Relaxed point defects in GaAlIn2O6 (Cm)

Each is one defect in a periodic cell, named by the atoms that it adds and removes. Nearby atoms may have rearranged, and its site needn't be the most stable one. Unless it was free, the lattice is the bulk crystal's, which may come from another functional.

In in place of one O atom (Al9Ga9In19O53, charge +3), loosely relaxed in r2SCAN:
90
Lattice="0 9.5815 0 7.6984 4.7907 -5.7827 -11.6767 0 -5.947" pbc="T T T"
Al -5.443 4.788 -10.481
Al -5.339 7.983 -10.478
Al -5.335 11.173 -10.479
O -4.57 6.359 -10.244
O -4.537 9.578 -10.157
O -4.567 12.799 -10.243
In -2.349 9.578 -9.928
In -2.46 6.377 -9.812
In -2.459 12.779 -9.81
O -6.715 4.787 -9.219
O -0.261 6.345 -9.216
O -6.648 7.981 -9.233
O -0.215 9.578 -9.249
O -6.645 11.177 -9.234
O -0.262 12.81 -9.217
O -2.445 7.974 -8.387
O -2.445 11.181 -8.386
O -2.512 4.785 -8.328
In -6.518 9.578 -7.835
In -6.851 3.182 -7.687
In -6.85 6.392 -7.688
In -0.325 7.965 -7.727
In -0.325 11.189 -7.728
In -0.401 4.786 -7.577
O 1.725 4.787 -7.387
O -4.724 3.136 -7.312
O -4.723 6.436 -7.313
O 1.767 7.996 -7.327
O 1.767 11.159 -7.328
O -4.574 9.576 -7.215
Ga -3.891 4.786 -7.044
Ga 2.606 6.37 -7.039
Ga -3.682 7.959 -7.011
Ga 2.686 9.578 -7.044
Ga -3.682 11.193 -7.01
Ga 2.607 12.786 -7.042
O -7.297 1.449 -6.375
O -7.123 4.787 -6.368
O -7.295 8.123 -6.375
O -0.765 9.578 -6.446
O -0.585 3.136 -6.272
O -0.592 6.433 -6.274
In -9.132 9.577 -6.254
O 5.7 4.787 -6.203
O 5.814 8.027 -6.192
O 5.82 11.131 -6.194
O -9.771 3.127 -5.41
O -9.777 6.45 -5.41
O -3.28 4.787 -5.333
O 3.166 6.354 -5.311
O -3.124 7.999 -5.277
O 3.26 9.577 -5.314
O -3.123 11.154 -5.276
O 3.161 12.802 -5.311
Al -0.313 9.573 -4.811
Al -6.667 1.582 -4.673
Al -6.613 4.787 -4.689
Al -6.667 7.992 -4.673
Al -0.169 3.167 -4.565
Al -0.171 6.405 -4.568
O -5.813 3.156 -4.483
O -5.814 6.419 -4.482
O -5.822 9.578 -4.485
O 0.64 4.787 -4.341
O 0.664 8.098 -4.311
O 0.666 11.049 -4.299
In 2.93 7.967 -4.062
In 2.937 11.188 -4.063
In -3.618 3.186 -4.03
In 2.794 4.787 -3.966
In -3.618 6.387 -4.03
In -3.728 9.577 -4.031
O -1.441 3.154 -3.306
O -1.443 6.419 -3.307
O -1.23 9.577 -3.226
O -3.72 1.572 -2.535
O 2.738 3.138 -2.497
O -3.675 4.786 -2.547
O 2.738 6.436 -2.497
O -3.717 8.002 -2.534
Ga 0.696 9.589 -2.531
O 2.626 9.581 -2.518
In -1.57 4.787 -1.819
In -1.704 1.629 -1.694
In -1.697 7.947 -1.697
O 0.537 4.79 -1.454
O 0.499 1.507 -1.419
O 0.504 8.076 -1.428
Ga 1.378 3.153 -1.215
Ga 1.377 6.428 -1.217

In in place of one O atom (Al9Ga9In19O53, charge +5), loosely relaxed in r2SCAN:
90
Lattice="0 9.5815 0 7.6984 4.7907 -5.7827 -11.6767 0 -5.947" pbc="T T T"
Al -5.381 4.8 -10.546
Al -5.358 7.997 -10.54
Al -5.356 11.154 -10.549
O -4.527 6.396 -10.265
O -4.556 12.771 -10.251
O -4.48 9.576 -10.243
In -2.481 6.433 -9.842
In -2.402 9.602 -9.8
In -2.509 12.749 -9.829
O -0.248 6.457 -9.392
O -6.659 4.811 -9.311
O -6.65 7.971 -9.307
O -0.312 9.805 -9.29
O -6.65 11.148 -9.32
O -0.263 12.739 -9.325
O -2.349 4.805 -8.386
O -2.47 7.987 -8.332
O -2.536 11.215 -8.314
In -6.76 3.18 -7.926
In -6.792 9.555 -7.887
In -6.786 6.388 -7.832
O 1.743 4.792 -7.614
In -0.358 8.017 -7.587
In -0.342 4.785 -7.503
In -0.41 11.161 -7.511
O -4.711 6.356 -7.366
O 1.737 7.98 -7.39
O 1.722 11.201 -7.37
O -4.729 3.233 -7.342
Ga -3.711 4.792 -7.202
O -4.794 9.568 -7.242
Ga -10.106 3.21 -7.105
Ga -10.119 6.39 -7.103
Ga 2.634 6.374 -7.103
Ga 2.623 9.595 -7.089
Ga 2.636 12.792 -7.099
Ga -3.839 7.98 -7.022
Ga -3.878 11.179 -7.011
O -7.162 1.6 -6.3
O -7.023 4.705 -6.314
O 5.877 4.79 -6.268
O -0.694 6.404 -6.28
O -7.188 7.895 -6.252
O 5.844 8.008 -6.256
O 5.85 11.153 -6.264
O -0.737 3.199 -6.244
O -0.681 9.557 -6.224
O -9.304 3.202 -5.356
O -3.727 4.777 -5.352
O -9.361 6.409 -5.353
O 3.149 6.36 -5.363
O -9.61 9.583 -5.355
O 3.159 12.805 -5.359
Al -5.572 4.767 -5.259
O -3.268 7.975 -5.308
O 3.166 9.578 -5.347
O -3.3 11.177 -5.299
Al -7.466 2.872 -4.969
In -7.481 9.532 -4.937
Al -7.533 6.546 -4.723
Al -0.163 3.187 -4.565
Al -0.161 6.397 -4.584
Al -0.068 9.571 -4.571
O -5.811 3.257 -4.455
O -5.783 6.298 -4.49
O 0.652 4.791 -4.371
O 0.688 11.194 -4.35
O 0.7 7.962 -4.34
In 2.84 7.968 -4.077
In 2.829 11.186 -4.084
In 2.805 4.794 -4.047
In -3.296 9.575 -4.003
In -3.634 3.122 -3.911
In -3.637 6.45 -3.927
O -1.457 6.387 -3.35
O -1.456 3.191 -3.335
O -1.299 9.581 -3.278
O -3.636 1.529 -2.508
O 2.831 3.19 -2.517
O -3.684 4.791 -2.548
O 2.826 6.38 -2.504
O -3.641 8.043 -2.515
O 2.805 9.578 -2.506
In -1.508 1.617 -1.761
In -1.53 4.79 -1.822
In -1.513 7.965 -1.77
O 0.626 1.635 -1.311
O 0.637 4.793 -1.296
O 0.612 7.962 -1.314
Ga 1.478 9.584 -1.207

In in place of one O atom (Al9Ga9In19O53, charge -1), loosely relaxed in r2SCAN:
90
Lattice="0 9.5815 0 7.6984 4.7907 -5.7827 -11.6767 0 -5.947" pbc="T T T"
Al -5.428 4.786 -10.504
Al -5.404 7.999 -10.49
Al -5.409 11.163 -10.494
O -4.607 12.77 -10.252
O -4.61 6.387 -10.249
O -4.585 9.583 -10.201
In -2.47 6.39 -9.891
In -2.439 9.579 -9.928
In -2.466 12.773 -9.896
O -6.729 4.787 -9.275
O -0.369 6.468 -9.198
O -6.692 8.003 -9.239
O -6.691 11.156 -9.233
O -0.36 12.693 -9.209
O -0.341 9.576 -9.138
O -2.567 8.012 -8.425
O -2.554 11.154 -8.428
O -2.502 4.789 -8.348
In -6.895 3.21 -7.711
In -0.35 4.784 -7.736
In -6.893 6.361 -7.723
In -0.504 7.983 -7.571
In -6.893 9.577 -7.645
In -0.474 11.172 -7.595
O 1.839 4.772 -7.501
O -4.799 3.237 -7.405
O -4.799 6.353 -7.391
O 1.651 8.015 -7.351
O 1.668 11.143 -7.343
O -4.767 9.587 -7.237
Ga 2.62 6.445 -7.065
Ga -3.885 7.935 -7.108
Ga 2.63 9.573 -7.116
Ga -3.881 11.24 -7.129
Ga -3.83 4.794 -7.026
Ga 2.644 12.703 -7.05
O -7.236 1.63 -6.361
O -7.346 4.789 -6.385
O -7.267 7.936 -6.381
O -0.461 3.241 -6.332
O -0.436 6.321 -6.328
O 5.815 4.787 -6.244
O 5.824 8.027 -6.221
O 5.814 11.137 -6.226
O -0.735 9.588 -6.121
O -2.819 7.62 -5.666
O -2.857 11.551 -5.662
O -9.749 3.182 -5.423
O -9.75 6.394 -5.421
O -9.793 9.583 -5.401
O -3.322 4.792 -5.299
O 3.161 6.369 -5.328
O 3.091 9.579 -5.338
O 3.187 12.783 -5.318
In -2.693 9.589 -4.771
Al -6.783 1.837 -4.663
Al -6.83 4.788 -4.697
Al -6.785 7.743 -4.692
Al -0.151 3.205 -4.607
Al -0.144 6.37 -4.601
O -5.894 3.35 -4.497
O -5.901 6.23 -4.489
Al 0.115 9.582 -4.535
O 0.759 7.934 -4.384
O 0.762 11.229 -4.385
O 0.679 4.784 -4.34
In -3.724 3.11 -4.077
In -3.721 6.476 -4.09
In -5.183 9.571 -4.053
In 2.803 4.785 -4.021
In 2.892 7.97 -4.019
In 2.892 11.185 -4.012
O -1.434 3.182 -3.375
O -1.43 6.398 -3.372
O -1.163 9.582 -3.287
O -3.721 4.795 -2.589
O 2.723 3.191 -2.512
O 2.72 6.382 -2.52
O 2.722 9.58 -2.5
O -3.642 1.808 -2.398
O -3.645 7.798 -2.422
In -1.646 4.788 -1.87
In -1.632 1.622 -1.786
In -1.629 7.959 -1.793
O 0.496 1.602 -1.471
O 0.487 4.79 -1.469
O 0.499 7.974 -1.469
Ga 1.384 3.197 -1.213
Ga 1.389 6.38 -1.213
Ga 1.371 9.579 -1.202

In in place of one O atom (Al9Ga9In19O53, charge +2, atomic moments summing to 0.8 μB), loosely relaxed in r2SCAN:
90
Lattice="0 9.5815 0 7.6984 4.7907 -5.7827 -11.6767 0 -5.947" pbc="T T T"
Al -5.475 4.79 -10.526
Al -5.386 7.976 -10.544
Al -5.386 11.182 -10.544
O -4.589 6.359 -10.295
O -4.588 12.801 -10.297
O -4.569 9.579 -10.235
In -2.367 9.577 -9.934
In -2.534 6.403 -9.728
In -2.54 12.748 -9.723
O -6.665 7.937 -9.279
O -6.664 11.221 -9.279
O -6.72 4.787 -9.241
O -0.22 6.361 -9.217
O -0.24 9.58 -9.221
O -0.229 12.802 -9.23
O -2.475 8.012 -8.361
O -2.475 11.141 -8.358
O -2.523 4.78 -8.292
In -6.659 9.578 -7.946
In -6.87 3.186 -7.707
In -6.868 6.389 -7.708
In -0.378 4.789 -7.611
In -0.355 7.987 -7.645
In -0.355 11.17 -7.647
O -4.752 3.156 -7.383
O -4.75 6.414 -7.382
O 1.731 4.787 -7.328
O 1.756 7.98 -7.347
O -4.688 9.577 -7.314
O 1.754 11.177 -7.349
Ga 2.657 9.579 -7.069
Ga -3.913 4.785 -7.032
Ga 2.631 6.374 -7.037
Ga -3.791 7.978 -7.048
Ga -3.791 11.174 -7.046
Ga 2.631 12.782 -7.037
O -7.141 4.787 -6.359
O -7.175 1.457 -6.295
O -0.664 3.177 -6.308
O 5.755 4.788 -6.268
O -0.669 6.398 -6.305
O 5.801 7.994 -6.264
O -7.171 8.114 -6.298
O -0.697 9.579 -6.325
O 5.798 11.161 -6.263
In -8.701 9.576 -5.706
O -9.777 3.102 -5.388
O -9.784 6.476 -5.387
O 3.248 9.579 -5.357
O -3.289 4.787 -5.346
O 3.211 6.349 -5.313
O -3.252 7.97 -5.331
O -3.25 11.187 -5.331
O 3.208 12.807 -5.313
Al -6.639 4.787 -4.669
Al -6.538 1.615 -4.591
Al -0.185 3.182 -4.614
Al -0.186 6.395 -4.613
Al -6.537 7.96 -4.595
Al -0.2 9.578 -4.647
O -5.78 3.21 -4.46
O -5.781 6.365 -4.459
O 0.644 4.788 -4.371
O 0.662 7.996 -4.403
O -5.76 9.578 -4.402
O 0.661 11.162 -4.402
In 2.831 7.969 -4.096
In 2.83 11.187 -4.095
In -3.607 3.201 -4.035
In 2.787 4.787 -3.979
In -3.607 6.373 -4.036
In -3.589 9.578 -4.047
O -1.471 3.191 -3.368
O -1.473 6.384 -3.368
O -1.456 9.579 -3.361
O -3.735 1.593 -2.556
O -3.691 4.787 -2.555
O -3.737 7.982 -2.556
O 2.803 9.579 -2.64
O 2.743 3.151 -2.477
O 2.744 6.423 -2.477
In -1.681 1.603 -1.819
In -1.587 4.788 -1.837
In -1.685 7.971 -1.818
O 0.433 1.62 -1.564
O 0.426 7.943 -1.573
Ga 1.236 9.57 -1.592
O 0.529 4.785 -1.441
Ga 1.384 3.17 -1.199
Ga 1.384 6.4 -1.199

In in place of one O atom (Al9Ga9In19O53, charge +4, atomic moments summing to 0.7 μB), loosely relaxed in r2SCAN:
90
Lattice="0 9.5815 0 7.6984 4.7907 -5.7827 -11.6767 0 -5.947" pbc="T T T"
Al -5.368 4.797 -10.54
Al -5.359 7.992 -10.528
Al -5.356 11.159 -10.538
O -4.514 6.392 -10.254
O -4.49 9.575 -10.251
O -4.538 12.774 -10.24
In -2.429 6.41 -9.879
In -2.45 12.768 -9.871
In -2.409 9.597 -9.804
O -6.661 4.805 -9.312
O -0.254 6.534 -9.345
O -6.658 7.985 -9.299
O -0.316 9.771 -9.308
O -6.659 11.14 -9.318
O -0.267 12.669 -9.295
O -2.35 4.804 -8.39
O -2.507 7.982 -8.35
O -2.56 11.218 -8.334
In -6.775 3.172 -7.915
In -6.796 6.388 -7.834
In -6.842 9.559 -7.826
O 1.735 4.793 -7.562
In -0.371 8.02 -7.621
In -0.356 4.793 -7.528
In -0.423 11.172 -7.546
O -4.715 6.346 -7.353
O 1.736 7.984 -7.382
O 1.718 11.197 -7.361
O -4.734 3.246 -7.327
Ga -3.703 4.792 -7.207
O -4.812 9.57 -7.241
Ga -10.115 3.204 -7.11
Ga 2.629 6.385 -7.092
Ga -10.149 9.581 -7.093
Ga 2.618 9.595 -7.085
Ga 2.631 12.784 -7.088
Ga -3.849 7.98 -7.027
Ga -3.886 11.182 -7.018
O -7.188 1.666 -6.34
O -0.739 3.208 -6.253
O -7.031 4.719 -6.31
O 5.879 4.789 -6.263
O -0.696 6.408 -6.287
O -7.224 7.835 -6.27
O 5.854 7.995 -6.251
O -0.673 9.565 -6.253
O 5.862 11.167 -6.26
O -9.321 3.213 -5.372
O -3.722 4.779 -5.352
O -9.38 6.385 -5.369
O 3.147 6.368 -5.355
O 3.157 12.798 -5.351
Al -5.562 4.766 -5.283
O -3.257 7.973 -5.315
O -9.473 9.581 -5.342
O 3.164 9.58 -5.344
O -3.276 11.181 -5.31
Al -7.466 2.879 -4.965
Al -7.53 6.533 -4.757
In -7.059 9.511 -4.804
Al -0.174 3.192 -4.575
Al -0.173 6.402 -4.593
Al -0.11 9.577 -4.583
O -5.8 3.26 -4.464
O -5.78 6.287 -4.486
O 0.643 4.795 -4.377
O 0.668 11.192 -4.351
O 0.678 7.973 -4.339
In 2.826 7.976 -4.068
In 2.817 11.181 -4.074
In 2.796 4.793 -4.049
In -3.41 9.576 -4.011
In -3.641 3.118 -3.916
In -3.646 6.454 -3.929
O -1.462 6.385 -3.351
O -1.461 3.196 -3.335
O -1.361 9.583 -3.305
O -3.645 1.539 -2.499
O 2.808 3.198 -2.533
O -3.682 4.791 -2.542
O 2.805 6.375 -2.523
O -3.65 8.035 -2.505
O 2.787 9.576 -2.512
In -1.504 1.607 -1.775
In -1.538 4.791 -1.812
In -1.509 7.974 -1.786
O 0.629 1.616 -1.295
O 0.623 4.789 -1.315
O 0.616 7.974 -1.297
Ga 1.548 6.387 -1.165

In in place of one O atom (Al9Ga9In19O53, charge +6, atomic moments summing to 0.9 μB), loosely relaxed in r2SCAN:
90
Lattice="0 9.5815 0 7.6984 4.7907 -5.7827 -11.6767 0 -5.947" pbc="T T T"
Al -5.383 4.803 -10.541
Al -5.361 7.994 -10.534
Al -5.361 11.16 -10.548
O -4.528 6.395 -10.235
O -4.495 9.577 -10.239
O -4.563 12.777 -10.239
In -2.474 6.434 -9.855
In -2.429 9.599 -9.802
In -2.521 12.759 -9.833
O -0.252 6.473 -9.383
O -6.667 4.807 -9.312
O -6.652 7.977 -9.298
O -0.324 9.817 -9.312
O -6.655 11.163 -9.32
O -0.285 12.721 -9.328
O -2.345 4.813 -8.389
O -2.483 7.985 -8.329
O -2.566 11.219 -8.319
In -6.772 3.188 -7.918
In -6.801 6.385 -7.854
In -6.787 9.574 -7.896
O 1.742 4.785 -7.642
In -0.369 8.001 -7.573
In -0.34 4.782 -7.495
In -0.454 11.161 -7.52
O 1.73 11.183 -7.486
O 1.732 7.972 -7.415
O -4.753 3.264 -7.29
O -4.747 6.344 -7.282
Ga -3.695 4.801 -7.202
O -4.809 9.57 -7.235
Ga -10.102 3.21 -7.108
Ga 2.635 6.367 -7.119
Ga 2.638 9.569 -7.106
Ga 2.645 12.794 -7.134
Ga -3.851 7.984 -7.027
Ga -3.901 11.19 -7.009
O -7.146 1.609 -6.275
O -7.044 4.74 -6.286
O 5.872 4.797 -6.26
O -0.7 6.394 -6.264
O 5.852 11.157 -6.262
O -0.724 3.191 -6.244
O -7.146 7.829 -6.181
O 5.84 7.999 -6.247
O -0.677 9.558 -6.233
O -9.302 3.21 -5.355
O -9.4 6.408 -5.359
O 3.139 6.359 -5.377
O -9.588 9.581 -5.36
O 3.154 9.586 -5.363
O 3.126 12.785 -5.387
Al -5.554 4.763 -5.3
O -3.713 4.799 -5.344
O -3.295 7.974 -5.308
O -3.305 11.179 -5.305
Al -7.478 2.895 -4.954
In -7.467 9.535 -4.915
Al -7.616 6.525 -4.748
Al -0.149 3.182 -4.563
Al -0.124 6.391 -4.581
Al -0.066 9.568 -4.574
O -5.811 3.295 -4.436
O 0.668 4.781 -4.376
O -5.818 6.299 -4.425
O 0.714 7.966 -4.351
O 0.699 11.186 -4.365
In 2.81 4.786 -4.068
In 2.845 7.969 -4.089
In 2.831 11.184 -4.083
In -3.296 9.579 -4.004
In -3.603 3.121 -3.913
In -3.498 6.434 -3.926
O -1.443 3.192 -3.333
O -1.402 6.382 -3.331
O -1.297 9.579 -3.282
O -3.666 4.792 -2.556
O -3.631 1.53 -2.512
O 2.832 3.191 -2.523
O 2.82 6.382 -2.514
O -3.625 8.028 -2.529
O 2.823 9.572 -2.497
In -1.504 1.613 -1.759
In -1.51 4.781 -1.799
In -1.5 7.975 -1.756
O 0.63 1.636 -1.306
O 0.639 4.789 -1.295
O 0.617 7.971 -1.317
Ga 1.544 6.391 -1.173
Ga 1.484 9.59 -1.209
